Relaxed structures from a DFT study of interstitial Na at the intrinsic stacking fault on (111) in SiC (F-43m)

They can include metastable forms, forms that only their symmetry keeps from distorting, and reference structures, such as a clean host or a free molecule. Many lattices were held, and may come from another functional. Learned potentials proposed many of the starting structures, and made any amorphous part.

A periodic cell with the fault and a point defect at one site (132 C, 1 Na and 132 Si atoms, charge +1), relaxed in r2SCAN:
265
Lattice="9.2362 -5.3325 0 0 10.6651 0 0 0 27.6685" pbc="T T T"
Si 4.619 -2.665 0.006
Si 7.698 -2.667 0.006
Si 0 -0.001 0.005
Si 3.079 0 0.006
Si 6.158 -0.001 0.005
Si 1.54 2.666 0.006
Si 4.618 2.666 0.006
Si 7.697 2.665 0.006
Si 0.001 5.332 0.006
Si 3.079 5.333 0.005
Si 6.157 5.332 0.006
Si 1.539 8 0.006
C 4.619 -2.666 1.886
C 7.697 -2.667 1.886
C 0 0 1.886
C 3.079 0 1.886
C 6.158 0 1.886
C 1.54 2.666 1.886
C 4.618 2.666 1.886
C 7.697 2.666 1.886
C 0.001 5.332 1.886
C 3.079 5.333 1.886
C 6.157 5.332 1.886
C 1.539 7.999 1.886
Si 6.158 -3.555 2.512
Si 1.54 -0.889 2.512
Si 4.618 -0.889 2.512
Si 7.697 -0.889 2.512
Si 0 1.777 2.512
Si 3.079 1.777 2.513
Si 6.158 1.777 2.512
Si 1.54 4.444 2.512
Si 4.618 4.444 2.512
Si 7.697 4.444 2.512
Si 0 7.11 2.513
Si 3.079 7.11 2.512
C 6.158 -3.555 4.394
C 1.539 -0.889 4.394
C 4.618 -0.889 4.394
C 7.697 -0.889 4.394
C 0 1.777 4.394
C 3.079 1.778 4.395
C 6.158 1.777 4.394
C 1.54 4.444 4.394
C 4.618 4.444 4.394
C 7.697 4.444 4.394
C 0 7.11 4.394
C 3.079 7.11 4.394
Si 7.697 -4.444 5.018
Si 3.079 -1.777 5.018
Si 6.158 -1.777 5.018
Si 1.54 0.889 5.019
Si 4.618 0.889 5.019
Si 7.697 0.889 5.018
Si 0 3.555 5.018
Si 3.079 3.555 5.019
Si 6.158 3.555 5.018
Si 1.54 6.221 5.018
Si 4.618 6.221 5.018
Si 0 8.888 5.018
C 7.697 -4.444 6.902
C 3.079 -1.777 6.903
C 6.157 -1.777 6.902
C 1.539 0.889 6.903
C 4.618 0.889 6.903
C 7.697 0.889 6.902
C 0 3.555 6.903
C 3.079 3.555 6.903
C 6.157 3.555 6.903
C 1.539 6.221 6.902
C 4.618 6.221 6.902
C 0 8.888 6.902
Si 4.618 -2.666 7.524
Si 7.697 -2.666 7.524
Si 0 0 7.524
Si 3.079 0 7.525
Si 6.157 0 7.524
Si 1.539 2.666 7.525
Si 4.618 2.666 7.525
Si 7.697 2.667 7.524
Si 0 5.333 7.524
Si 3.079 5.333 7.524
Si 6.158 5.333 7.524
Si 1.539 7.999 7.524
C 4.618 -2.667 9.41
C 7.696 -2.666 9.41
C 0 0 9.411
C 3.079 0 9.412
C 6.157 0 9.411
C 1.539 2.667 9.412
C 4.618 2.667 9.412
C 7.697 2.667 9.41
C -0.001 5.333 9.41
C 3.079 5.333 9.411
C 6.158 5.333 9.41
C 1.539 7.998 9.41
Si 6.157 -3.555 10.03
Si 9.235 -3.555 10.03
Si 4.618 -0.89 10.03
Si 7.696 -0.888 10.03
Si 3.079 1.778 10.031
Si 6.159 1.778 10.03
Si 1.538 4.445 10.03
Si 4.619 4.445 10.03
Si 7.697 4.444 10.03
Si 0 7.11 10.03
Si 3.079 7.11 10.03
Si 1.539 9.775 10.029
C 6.157 -3.555 11.919
C 9.233 -3.554 11.918
C 4.619 -0.891 11.918
C 7.696 -0.888 11.918
C 3.078 1.778 11.922
C 6.16 1.778 11.918
C 1.537 4.446 11.918
C 4.619 4.446 11.918
C 7.697 4.444 11.918
C 0 7.11 11.919
C 3.078 7.11 11.918
C 1.538 9.774 11.918
Si 6.16 -1.779 12.543
Si 9.235 -1.776 12.54
Si 1.534 0.886 12.536
Si 4.623 0.886 12.536
Si 7.699 0.888 12.543
Si 3.078 3.561 12.536
Si 6.158 3.556 12.541
Si 9.233 3.554 12.543
Si 1.539 6.225 12.543
Si 4.618 6.225 12.543
Si 7.694 6.22 12.543
Si 3.078 8.886 12.541
C 6.162 -1.78 14.438
C 9.233 -1.776 14.437
C 1.53 0.884 14.43
C 4.627 0.884 14.43
C 7.701 0.886 14.438
C 3.078 3.566 14.43
C 6.16 3.557 14.437
C 9.231 3.552 14.439
C 1.539 6.227 14.438
C 4.618 6.227 14.438
C 7.691 6.219 14.439
C 3.078 8.885 14.437
Si 9.225 -3.552 15.049
Si 4.621 -0.899 15.049
Si 3.078 1.778 15.009
Si 6.168 1.78 15.049
Si 1.531 4.453 15.049
Si 4.626 4.453 15.049
Si 1.536 9.766 15.05
Si 6.157 -3.555 15.068
Si 7.696 -0.888 15.068
Si 7.697 4.444 15.068
Si 0 7.11 15.068
Si 3.078 7.11 15.068
C 9.2 -3.549 16.949
C 4.631 -0.923 16.949
C 3.078 1.778 16.866
C 6.193 1.783 16.949
C 1.516 4.473 16.949
C 4.641 4.473 16.949
C 1.526 9.742 16.949
C 6.157 -3.555 16.967
C 7.698 -0.89 16.969
C 7.695 4.443 16.969
C -0.001 7.11 16.967
C 3.078 7.112 16.969
Si 1.439 0.831 17.511
Si 4.717 0.831 17.511
Si 3.078 3.671 17.511
Si 6.171 -1.791 17.6
Si 9.232 -1.775 17.595
Si 7.716 0.884 17.6
Si 9.222 3.541 17.6
Si 6.161 3.557 17.595
Si 1.534 6.241 17.6
Si 4.623 6.241 17.6
Si 7.677 6.216 17.6
Si 3.078 8.884 17.595
Na 3.078 1.778 18.852
C 6.161 -1.787 19.49
C 9.204 -1.759 19.49
C 1.459 0.843 19.526
C 4.698 0.843 19.525
C 7.707 0.89 19.49
C 9.232 3.546 19.49
C 3.078 3.648 19.526
C 6.189 3.573 19.49
C 1.533 6.23 19.49
C 4.624 6.23 19.49
C 7.686 6.223 19.49
C 3.079 8.851 19.49
Si 4.63 -2.674 20.129
Si 7.684 -2.673 20.129
Si 6.203 -0.026 20.146
Si 7.71 2.659 20.129
Si 0 5.348 20.129
Si 6.158 5.347 20.129
Si 9.19 5.306 20.146
Si 3.079 5.386 20.146
Si 1.527 7.991 20.129
Si 3.079 -0.112 20.208
Si 1.442 2.722 20.208
Si 4.715 2.722 20.208
C 4.62 -2.665 22.015
C 7.697 -2.668 22.014
C 6.169 -0.006 22.027
C 7.697 2.664 22.015
C 0.002 5.334 22.015
C 3.079 5.345 22.027
C 6.156 5.334 22.015
C 9.225 5.326 22.027
C 1.537 8 22.015
C 3.079 -0.014 22.053
C 1.527 2.674 22.053
C 4.63 2.674 22.053
Si 6.157 -3.555 22.651
Si 9.222 -3.563 22.666
Si 4.632 -0.897 22.666
Si 7.704 -0.893 22.657
Si 3.079 1.778 22.658
Si 6.172 1.77 22.666
Si 7.689 4.439 22.657
Si 1.539 4.46 22.666
Si 4.618 4.46 22.666
Si 0 7.11 22.651
Si 3.079 7.119 22.657
Si 1.526 9.768 22.666
C 6.158 -3.555 24.532
C 9.233 -3.558 24.54
C 4.622 -0.891 24.54
C 7.701 -0.891 24.536
C 3.079 1.777 24.534
C 6.161 1.775 24.54
C 1.54 4.448 24.54
C 4.618 4.448 24.54
C 7.693 4.441 24.535
C 0 7.11 24.532
C 3.079 7.115 24.535
C 1.536 9.775 24.54
Si 3.079 -1.776 25.169
Si 6.161 -1.779 25.168
Si 1.538 0.888 25.167
Si 4.62 0.888 25.167
Si 7.7 0.886 25.168
Si 0.001 3.554 25.169
Si 3.079 3.557 25.167
Si 6.157 3.554 25.169
Si 9.233 3.553 25.168
Si 1.54 6.225 25.168
Si 4.618 6.225 25.168
Si 7.694 6.219 25.168
C 3.079 -1.777 27.046
C 6.159 -1.778 27.046
C 1.54 0.889 27.045
C 4.618 0.889 27.045
C 7.698 0.888 27.046
C 0.001 3.554 27.046
C 3.079 3.555 27.045
C 6.157 3.554 27.046
C 9.235 3.554 27.046
C 1.54 6.223 27.046
C 4.618 6.223 27.046
C 7.696 6.22 27.046

A periodic cell with the fault and a point defect at one site (132 C, 1 Na and 132 Si atoms, charge +1), relaxed in r2SCAN:
265
Lattice="9.2362 -5.3325 0 0 10.6651 0 0 0 27.6685" pbc="T T T"
Si 4.618 -2.667 0.002
Si 7.695 -2.668 0.005
Si 3.08 -0.001 0.005
Si 6.159 -0.002 0.004
Si 1.539 2.666 0.005
Si 4.619 2.665 0.005
Si 7.696 2.666 0.002
Si 0 5.333 0.005
Si 3.078 5.333 0.005
Si 6.155 5.331 0.004
Si 9.235 5.331 0.005
Si 1.539 8.001 0.004
C 4.618 -2.667 1.884
C 7.696 -2.667 1.885
C 3.079 -0.001 1.885
C 6.158 -0.001 1.885
C 1.539 2.666 1.886
C 4.618 2.666 1.886
C 7.696 2.666 1.884
C 0 5.332 1.885
C 3.078 5.332 1.886
C 6.156 5.331 1.885
C 1.539 8 1.885
C -0.001 10.664 1.885
Si 1.539 -0.889 2.512
Si 4.618 -0.889 2.511
Si 7.697 -0.89 2.512
Si -0.001 1.777 2.511
Si 3.079 1.777 2.512
Si 6.158 1.777 2.511
Si 1.539 4.444 2.512
Si 4.617 4.443 2.512
Si 7.696 4.443 2.511
Si 0 7.11 2.511
Si 3.078 7.11 2.511
Si 6.157 7.109 2.511
C 6.157 -3.556 4.394
C 1.539 -0.889 4.395
C 4.618 -0.889 4.394
C 7.697 -0.889 4.395
C 0 1.777 4.395
C 3.079 1.777 4.395
C 6.158 1.777 4.394
C 1.539 4.444 4.395
C 4.617 4.443 4.395
C 7.696 4.443 4.394
C 0 7.11 4.394
C 3.078 7.11 4.394
Si 7.696 -4.444 5.018
Si 3.079 -1.777 5.018
Si 6.158 -1.778 5.018
Si 1.539 0.889 5.019
Si 4.618 0.888 5.018
Si 7.697 0.888 5.018
Si 0 3.554 5.019
Si 3.078 3.554 5.019
Si 6.157 3.554 5.018
Si 1.539 6.221 5.018
Si 4.617 6.221 5.018
Si 0 8.888 5.018
C 7.697 -4.444 6.904
C 3.079 -1.777 6.903
C 6.158 -1.778 6.903
C 1.539 0.889 6.904
C 4.618 0.888 6.904
C 7.697 0.888 6.903
C 0 3.554 6.904
C 3.078 3.554 6.904
C 6.157 3.554 6.903
C 1.539 6.221 6.904
C 4.618 6.221 6.903
C 0 8.888 6.903
Si 4.618 -2.667 7.524
Si 7.697 -2.667 7.525
Si 0 0 7.525
Si 3.079 0 7.525
Si 6.158 -0.001 7.524
Si 1.539 2.666 7.527
Si 4.617 2.666 7.525
Si 7.697 2.666 7.524
Si 0 5.332 7.525
Si 3.078 5.332 7.525
Si 6.157 5.332 7.524
Si 1.539 7.999 7.524
C 4.618 -2.666 9.411
C 7.698 -2.667 9.413
C 0 0.001 9.413
C 3.079 0.001 9.413
C 6.158 -0.001 9.412
C 1.54 2.666 9.416
C 4.617 2.666 9.413
C 7.697 2.666 9.411
C 0.001 5.332 9.413
C 3.078 5.332 9.413
C 6.157 5.332 9.412
C 1.54 8 9.412
Si 6.158 -3.555 10.029
Si 1.54 -0.888 10.032
Si 4.618 -0.889 10.029
Si 7.697 -0.889 10.032
Si 0 1.778 10.035
Si 3.079 1.778 10.035
Si 6.158 1.777 10.029
Si 1.54 4.443 10.035
Si 4.618 4.443 10.032
Si 7.697 4.444 10.029
Si 0 7.11 10.029
Si 3.079 7.11 10.029
C 6.158 -3.555 11.917
C 1.54 -0.89 11.923
C 4.618 -0.889 11.917
C 7.696 -0.888 11.923
C 0 1.777 11.927
C 3.079 1.777 11.927
C 6.157 1.778 11.917
C 1.54 4.444 11.927
C 4.619 4.444 11.923
C 7.698 4.444 11.917
C 0 7.11 11.917
C 3.079 7.109 11.917
Si 3.082 -1.78 12.539
Si 6.154 -1.779 12.539
Si 9.235 -1.777 12.549
Si 1.54 0.887 12.549
Si 4.621 0.887 12.544
Si 7.696 0.892 12.539
Si 3.081 3.556 12.549
Si 6.161 3.554 12.539
Si 9.234 3.552 12.539
Si 1.54 6.225 12.544
Si 4.619 6.225 12.539
Si 7.694 6.22 12.544
C 6.149 -1.779 14.434
C 4.623 0.886 14.438
C 7.694 0.897 14.434
C 9.231 3.547 14.434
C 6.167 3.554 14.434
C 1.54 6.227 14.438
C 4.622 6.229 14.434
C 7.692 6.218 14.438
C 3.084 8.88 14.434
C 9.23 -1.774 14.451
C 1.54 0.881 14.451
C 3.086 3.559 14.451
Si 7.674 -0.875 15.033
Si 4.642 4.457 15.033
Si 1.54 9.749 15.033
Si 6.16 -3.551 15.066
Si 9.227 -3.561 15.06
Si 4.614 -0.89 15.066
Si 3.089 1.771 15.06
Si 6.156 1.782 15.066
Si 9.234 1.773 15.066
Si 7.702 4.443 15.066
Si 1.54 4.455 15.06
Si 3.082 7.106 15.066
C 7.599 -0.833 16.93
C 4.716 4.5 16.929
C 1.54 9.662 16.929
C 9.216 -3.567 16.951
C 6.166 -3.538 16.967
C 4.599 -0.89 16.967
C 3.099 1.765 16.951
C 6.149 1.794 16.967
C 9.226 1.761 16.967
C 7.716 4.442 16.967
C 1.54 4.467 16.951
C 3.09 7.094 16.967
Si 9.059 -1.676 17.52
Si 1.54 0.683 17.52
Si 3.257 3.657 17.52
Si 6.119 -1.774 17.603
Si 4.624 0.885 17.601
Si 7.675 0.92 17.603
Si 9.22 3.519 17.603
Si 6.196 3.558 17.603
Si 1.54 6.227 17.601
Si 7.692 6.218 17.601
Si 4.641 6.252 17.603
Si 3.095 8.852 17.603
Na 1.54 2.666 18.245
C 7.698 -4.443 19.49
C 6.151 -1.775 19.487
C 9.209 -1.762 19.512
C 1.54 0.856 19.512
C 4.617 0.889 19.489
C 7.691 0.892 19.487
C 3.107 3.571 19.512
C 6.164 3.558 19.487
C 1.54 6.219 19.489
C 4.625 6.225 19.487
C 0 8.88 19.487
C 3.079 8.88 19.487
Si 4.618 -2.667 20.127
Si 7.683 -2.667 20.133
Si 3.087 -0.013 20.133
Si 6.155 0.001 20.126
Si 9.23 0.012 20.133
Si 4.633 2.665 20.133
Si 7.697 2.666 20.127
Si 3.086 5.345 20.133
Si 6.161 5.334 20.126
Si 9.229 5.32 20.133
Si 1.54 7.995 20.126
Si 1.54 2.666 20.351
C 4.618 -2.667 22.01
C 7.695 -2.67 22.018
C 3.082 -0.001 22.018
C 6.16 -0.002 22.01
C 4.62 2.663 22.018
C 7.697 2.666 22.01
C 0.001 5.335 22.018
C 3.077 5.335 22.018
C 6.155 5.331 22.01
C 9.233 5.331 22.018
C 1.539 8.001 22.01
C 1.539 2.666 22.135
Si 1.539 -0.89 22.648
Si 4.623 -0.892 22.648
Si 7.696 -0.889 22.648
Si 6.162 1.774 22.648
Si 4.618 4.443 22.648
Si 7.692 4.441 22.648
Si 0 7.115 22.648
Si 3.078 7.115 22.648
Si 6.153 7.106 22.648
Si 9.21 -3.571 22.683
Si 3.105 1.762 22.684
Si 1.539 4.473 22.684
C 9.229 -3.56 24.549
C 1.539 -0.889 24.529
C 4.62 -0.89 24.529
C 7.697 -0.89 24.529
C 3.086 1.773 24.55
C 6.159 1.775 24.529
C 4.617 4.443 24.529
C 7.694 4.442 24.529
C 1.539 4.451 24.549
C 0 7.112 24.529
C 3.078 7.112 24.529
C 6.155 7.108 24.529
Si 3.08 -1.777 25.161
Si 6.158 -1.78 25.161
Si 9.233 -1.776 25.169
Si 1.539 0.885 25.169
Si 4.625 0.884 25.17
Si 7.698 0.888 25.161
Si 3.082 3.556 25.169
Si 6.157 3.553 25.161
Si 9.235 3.556 25.161
Si 1.539 6.229 25.17
Si 4.616 6.221 25.161
Si 7.689 6.217 25.17
C 3.079 -1.777 27.041
C 6.158 -1.779 27.041
C 9.235 -1.778 27.046
C 1.539 0.887 27.046
C 4.621 0.886 27.047
C 7.697 0.888 27.041
C 3.079 3.555 27.046
C 6.157 3.554 27.041
C 1.539 6.224 27.047
C 4.617 6.22 27.041
C 7.693 6.219 27.047
C -0.001 8.888 27.041

A periodic cell with the fault and a point defect at one site (132 C, 1 Na and 132 Si atoms, charge +1), relaxed in r2SCAN:
265
Lattice="9.2362 -5.3325 0 0 10.6651 0 0 0 27.6685" pbc="T T T"
C 4.617 -2.664 1.87
C 7.696 -2.665 1.87
C 0 0.001 1.87
C 3.079 0.002 1.87
C 6.158 0.001 1.871
C 1.54 2.667 1.87
C 4.62 2.668 1.87
C 7.698 2.667 1.87
C 0 5.332 1.87
C 3.079 5.334 1.871
C 6.158 5.334 1.87
C 1.539 8 1.87
Si 6.156 -3.553 2.489
Si 1.54 -0.888 2.489
Si 4.617 -0.887 2.49
Si 7.697 -0.889 2.49
Si 0 1.779 2.489
Si 3.081 1.78 2.489
Si 6.159 1.779 2.49
Si 1.54 4.444 2.49
Si 4.619 4.446 2.49
Si 7.697 4.445 2.489
Si 0 7.109 2.488
Si 3.078 7.111 2.49
C 6.153 -3.552 4.376
C 1.54 -0.888 4.379
C 4.616 -0.886 4.38
C 7.696 -0.89 4.38
C 0 1.779 4.379
C 3.083 1.781 4.376
C 6.16 1.779 4.38
C 1.54 4.442 4.38
C 4.62 4.447 4.38
C 7.696 4.445 4.379
C 0 7.106 4.376
C 3.076 7.112 4.38
Si 7.692 -4.44 4.99
Si 3.078 -1.776 4.998
Si 6.154 -1.775 4.997
Si 1.544 0.893 4.99
Si 4.621 0.892 4.997
Si 7.698 0.886 4.997
Si 0 3.556 4.998
Si 3.082 3.557 4.997
Si 6.158 3.556 4.998
Si 1.539 6.218 4.997
Si 4.615 6.225 4.997
Si 0 8.883 4.99
C 7.688 -4.438 6.878
C 3.078 -1.777 6.892
C 6.15 -1.774 6.888
C 1.548 0.895 6.878
C 4.624 0.894 6.888
C 7.697 0.882 6.888
C 0 3.555 6.892
C 3.085 3.559 6.888
C 6.158 3.556 6.892
C 1.538 6.215 6.888
C 4.612 6.226 6.888
C 0 8.878 6.878
Si 4.617 -2.665 7.515
Si 7.687 -2.659 7.497
Si 0 0.001 7.457
Si 3.089 0.005 7.497
Si 6.157 0.001 7.513
Si 1.549 2.674 7.497
Si 4.619 2.668 7.515
Si 7.695 2.655 7.497
Si 0 5.331 7.515
Si 3.078 5.333 7.513
Si 6.147 5.338 7.497
Si 1.541 7.988 7.497
C 0 0 9.31
C 4.62 -2.667 9.412
C 7.674 -2.638 9.392
C 3.115 0.007 9.392
C 6.157 0 9.409
C 7.684 2.633 9.392
C 1.562 2.694 9.392
C 4.617 2.666 9.412
C 0 5.335 9.412
C 3.079 5.333 9.409
C 6.122 5.339 9.392
C 1.552 7.965 9.392
Si 6.153 -3.552 10.04
Si 1.64 -0.946 9.956
Si 4.637 -0.893 10.042
Si 7.691 -0.869 10.042
Si 3.083 1.78 10.04
Si 6.144 1.763 10.042
Si 0 1.893 9.956
Si 4.599 4.44 10.042
Si 7.597 4.386 9.955
Si 1.545 4.463 10.042
Si 0 7.106 10.039
Si 3.092 7.096 10.042
Na 0 0 11.299
C 6.125 -3.536 11.934
C 4.629 -0.887 11.933
C 7.69 -0.88 11.933
C 3.111 1.796 11.934
C 6.154 1.767 11.933
C 4.607 4.446 11.933
C 1.546 4.452 11.933
C 0 7.073 11.934
C 3.082 7.1 11.933
C 1.621 -0.936 11.966
C 0 1.872 11.966
C 7.615 4.397 11.966
Si 3.125 -1.804 12.591
Si 6.156 -1.763 12.577
Si 4.631 0.883 12.577
Si 7.685 0.88 12.577
Si 6.111 3.528 12.591
Si 0 3.609 12.591
Si 3.08 3.57 12.577
Si 1.552 6.213 12.577
Si 4.605 6.215 12.577
Si 7.599 -4.387 12.655
Si 1.637 0.945 12.655
Si 0 8.775 12.655
C 7.685 -4.437 14.503
C 3.09 -1.784 14.474
C 6.159 -1.776 14.467
C 1.551 0.896 14.503
C 4.618 0.887 14.467
C 7.695 0.889 14.467
C 6.146 3.549 14.475
C 0 3.568 14.474
C 3.077 3.556 14.466
C 1.541 6.222 14.467
C 4.618 6.22 14.467
C 0 8.874 14.503
Si 6.142 -3.546 15.124
Si 1.551 -0.895 15.115
Si 4.622 -0.888 15.111
Si 7.694 -0.886 15.111
Si 0 1.791 15.115
Si 3.094 1.786 15.124
Si 6.156 1.774 15.111
Si 1.542 4.447 15.111
Si 4.614 4.444 15.111
Si 7.685 4.437 15.115
Si 0 7.093 15.124
Si 3.08 7.106 15.111
C 6.152 -3.552 17.001
C 1.541 -0.89 16.994
C 4.619 -0.887 16.994
C 7.695 -0.889 16.994
C 0 1.779 16.994
C 3.084 1.781 17.001
C 6.158 1.776 16.994
C 1.541 4.444 16.994
C 4.617 4.445 16.994
C 7.695 4.443 16.994
C 0 7.104 17.001
C 3.078 7.109 16.994
Si 7.695 -4.443 17.624
Si 3.081 -1.778 17.624
Si 6.156 -1.775 17.628
Si 1.541 0.89 17.624
Si 4.621 0.889 17.628
Si 7.695 0.886 17.628
Si 0 3.557 17.624
Si 3.08 3.558 17.628
Si 6.156 3.554 17.624
Si 1.541 6.219 17.628
Si 4.615 6.221 17.628
Si 0 8.886 17.624
C 7.697 -4.443 19.501
C 3.079 -1.778 19.501
C 6.157 -1.776 19.504
C 1.54 0.889 19.501
C 4.619 0.889 19.504
C 7.696 0.888 19.504
C 0 3.556 19.501
C 3.079 3.556 19.504
C 6.157 3.555 19.501
C 1.54 6.221 19.504
C 4.617 6.221 19.504
C 0 8.887 19.501
Si 4.618 -2.666 20.133
Si 7.697 -2.666 20.131
Si 0 0 20.13
Si 3.079 0 20.131
Si 6.158 0 20.135
Si 1.539 2.667 20.131
Si 4.618 2.667 20.133
Si 7.697 2.666 20.132
Si 0 5.333 20.133
Si 3.079 5.333 20.135
Si 6.157 5.333 20.131
Si 1.54 7.999 20.131
C 4.618 -2.665 22.012
C 7.697 -2.666 22.012
C 0 0.001 22.011
C 3.078 0.001 22.012
C 6.157 0.001 22.014
C 1.539 2.667 22.012
C 4.618 2.667 22.012
C 7.697 2.667 22.012
C 0 5.333 22.012
C 3.079 5.333 22.014
C 6.158 5.333 22.012
C 1.539 8 22.012
Si 6.157 -3.554 22.639
Si 1.539 -0.888 22.638
Si 4.618 -0.888 22.639
Si 7.697 -0.888 22.639
Si 0 1.778 22.638
Si 3.079 1.778 22.639
Si 6.158 1.778 22.639
Si 1.539 4.444 22.639
Si 4.618 4.445 22.639
Si 7.697 4.445 22.638
Si 0 7.111 22.639
Si 3.079 7.111 22.639
C 6.157 -3.554 24.521
C 1.539 -0.888 24.52
C 4.618 -0.888 24.521
C 7.697 -0.888 24.521
C 0 1.778 24.52
C 3.079 1.778 24.521
C 6.158 1.779 24.521
C 1.539 4.444 24.521
C 4.618 4.445 24.521
C 7.697 4.445 24.52
C 0 7.111 24.521
C 3.079 7.111 24.521
Si 7.697 -4.443 25.145
Si 3.078 -1.776 25.145
Si 6.157 -1.777 25.146
Si 1.539 0.89 25.145
Si 4.618 0.89 25.146
Si 7.697 0.89 25.146
Si 0 3.556 25.145
Si 3.079 3.556 25.146
Si 6.158 3.556 25.145
Si 1.539 6.222 25.146
Si 4.618 6.222 25.146
Si 0 8.888 25.145
C 7.697 -4.442 27.03
C 3.078 -1.776 27.03
C 6.157 -1.776 27.03
C 1.539 0.89 27.03
C 4.618 0.89 27.031
C 7.697 0.89 27.03
C 0 3.556 27.03
C 3.079 3.556 27.03
C 6.158 3.557 27.03
C 1.539 6.222 27.031
C 4.618 6.223 27.031
C 0 8.889 27.03
Si 4.618 -2.665 27.652
Si 7.697 -2.665 27.652
Si 0 0.001 27.652
Si 3.079 0.001 27.652
Si 6.158 0.001 27.653
Si 1.54 2.667 27.652
Si 4.619 2.668 27.652
Si 7.697 2.667 27.652
Si 0 5.333 27.652
Si 3.079 5.334 27.653
Si 6.158 5.334 27.652
Si 1.539 8 27.652
